Relaxed structures: Zn0.5625Cd0.4375Se/ZnSe0.5Te0.5 on InP(001)

Each layer is strained to the substrate's lattice, and an alloy is one quasirandom cell.

A superlattice of the two layers (Cd11Se38Te10Zn37), relaxed in r2SCAN:
96
Lattice="8.3226 0 0 0 8.3226 0 0 0 34.9068" pbc="T T T"
Zn 0.01 0.029 0.556
Zn 4.165 0.093 0.615
Zn 0.026 4.132 0.597
Cd 4.137 4.055 0.672
Se 6.261 0.032 1.901
Se 2.074 0.112 1.956
Se 1.951 4.042 2.15
Se 6.374 4.156 2.06
Zn 2.047 2.002 3.541
Cd 2.067 6.306 3.536
Cd 6.274 2.031 3.614
Cd 6.258 6.316 3.566
Se 4.028 1.964 5.017
Se 0.137 1.954 5.076
Se 4.154 6.346 5.155
Se 0.009 6.353 5.185
Zn 0.036 0.027 6.588
Zn 4.115 0.035 6.567
Cd 0.049 4.119 6.582
Cd 4.107 4.111 6.566
Se 6.244 0.12 7.875
Se 2.068 0.003 8.004
Se 6.236 4.047 8.112
Se 2.083 4.167 8.246
Zn 2.056 2.016 9.46
Zn 6.265 2.008 9.454
Zn 2.056 6.317 9.47
Cd 6.27 6.317 9.463
Se 4.157 1.941 10.756
Se 0.004 2.049 10.852
Se 4.042 6.367 10.884
Se 0.121 6.261 10.98
Cd 4.11 4.112 12.247
Zn 0.043 0.037 12.294
Zn 4.105 0.037 12.289
Zn 0.039 4.117 12.253
Se 6.233 0.004 13.538
Se 6.347 4.162 13.637
Se 2.078 0.119 13.719
Se 1.967 4.032 13.787
Cd 6.228 2.042 15.192
Zn 2.057 2.056 15.25
Cd 2.06 6.254 15.216
Cd 6.261 6.287 15.188
Se 0.069 2.039 16.71
Se 4.063 2.065 16.708
Se 4.176 6.258 16.8
Se 8.305 6.257 16.837
Zn 0.011 0.029 18.139
Zn 4.141 0.023 18.132
Zn 4.225 4.142 18.076
Zn 8.25 4.106 18.057
Se 2.07 0.029 19.518
Se 6.245 0.033 19.469
Se 6.25 4.121 19.487
Te 2.065 4.151 19.553
Zn 6.314 6.254 20.789
Zn 6.254 2.061 20.891
Zn 1.996 6.364 20.944
Zn 2.081 1.984 21.011
Se 4.205 2.029 22.311
Se 8.288 2.058 22.311
Te 4.202 6.265 22.346
Se 8.271 6.294 22.303
Zn 8.307 4.179 23.618
Zn 8.232 0.021 23.724
Zn 4.175 4.028 23.726
Zn 4.27 0.097 23.837
Se 6.285 0.056 25.246
Te 2.049 4.115 25.24
Te 2.056 0.027 25.253
Te 6.274 4.144 25.257
Zn 6.254 6.373 26.659
Zn 6.338 1.994 26.773
Zn 2.1 6.225 26.767
Zn 1.97 2.069 26.883
Se 8.279 2.048 28.295
Te 4.194 2.061 28.304
Te 4.212 6.287 28.301
Te 8.298 6.269 28.277
Zn 8.219 4.067 29.707
Zn 8.309 0.09 29.798
Zn 4.302 4.175 29.832
Zn 4.164 0.017 29.934
Se 2.022 0.03 31.215
Se 6.297 0.023 31.237
Te 2.054 4.139 31.196
Se 6.302 4.139 31.262
Zn 1.941 6.332 32.622
Zn 6.382 6.259 32.592
Zn 2.054 1.996 32.699
Zn 6.28 2.06 32.651
Se 4.177 1.977 33.968
Te 4.162 6.32 33.992
Se 8.319 2.082 34.082
Se 0.005 6.244 34.127
